Relaxed point defects in CaSrPb2O6 (Pmn21)

Each is one defect in a periodic cell, named by the atoms that it adds and removes. Nearby atoms may have rearranged, and its site needn't be the most stable one. Unless it was free, the lattice is the bulk crystal's, which may come from another functional.

One O vacancy (Ca8O47Pb16Sr8), relaxed in r2SCAN:
79
Lattice="0 0 -11.5494 -8.2558 5.9718 -5.7747 16.5115 0 11.5494" pbc="T T T"
O -4.186 4.856 -13.793
O -1.575 3.337 -12.599
Pb -2.077 1.512 -11.55
Sr -4.138 4.222 -11.418
O -0.014 1.167 -10.921
O -2.595 5.804 -10.296
O -5.724 5.731 -10.247
O -2.533 2.619 -9.706
O 2.528 2.626 -9.704
O -0.025 4.279 -9.442
Pb -2.068 4.485 -8.661
Pb 2.032 4.533 -8.685
Sr -0.047 1.902 -8.602
O -4.106 4.816 -8.052
O 4.125 4.799 -8.083
O -1.565 3.302 -6.874
O 1.53 3.48 -6.925
O 4.241 1.744 -6.543
Pb 2.051 1.438 -5.902
Pb 6.212 1.509 -5.801
Ca -0.037 4.825 -5.839
Sr -4.13 4.192 -5.703
Sr 4.094 4.15 -5.71
O -0.093 1.139 -5.214
O 8.274 1.154 -5.224
O -2.543 5.717 -4.565
O 2.519 5.73 -4.627
O 5.661 5.746 -4.595
O -5.673 5.797 -4.43
O 2.528 2.632 -4.068
O -2.607 2.639 -3.954
O 5.731 2.657 -3.958
O -0.011 4.197 -3.592
O 8.297 4.226 -3.635
Ca 4.078 1.136 -3.059
Sr 0.036 1.738 -2.854
Sr 8.172 1.77 -2.859
Pb -2.076 4.429 -2.868
Pb 2.063 4.439 -2.934
Pb 10.341 4.353 -2.932
Pb 6.209 4.489 -2.911
O 4.131 4.807 -2.327
O 9.995 0.473 -1.861
O 1.545 0.202 -1.599
O 6.783 0.167 -1.634
O 1.597 3.317 -1.102
O 6.649 3.283 -1.115
O 9.818 3.538 -1.021
O 4.113 1.682 -0.718
O 12.378 1.813 -0.71
Ca 0.024 4.844 -0.177
Pb 2.05 1.509 0.032
Pb 6.174 1.47 -0.026
Pb 10.319 1.537 -0.032
Sr 4.125 4.141 0.041
Ca 8.037 4.771 0.042
O 8.265 1.195 0.543
O 5.748 5.639 1.134
O 2.588 5.717 1.148
O 5.743 2.634 1.778
O 10.789 2.628 1.793
O 8.245 4.234 2.258
Ca 4.236 1.144 2.733
Ca 12.331 1.104 2.709
Sr 8.251 1.77 2.934
Pb 6.175 4.465 2.916
Pb 10.327 4.455 2.922
O 9.847 0.228 4.039
O 6.708 0.187 4.069
O 15.115 0.158 4.087
O 6.74 3.342 4.682
O 9.879 3.338 4.736
O 12.406 1.724 4.999
Ca 8.244 4.865 5.626
Pb 10.346 1.473 5.736
Pb 14.414 1.481 5.764
O 10.88 2.625 7.524
Ca 12.35 1.108 8.59
O 14.921 0.266 9.85
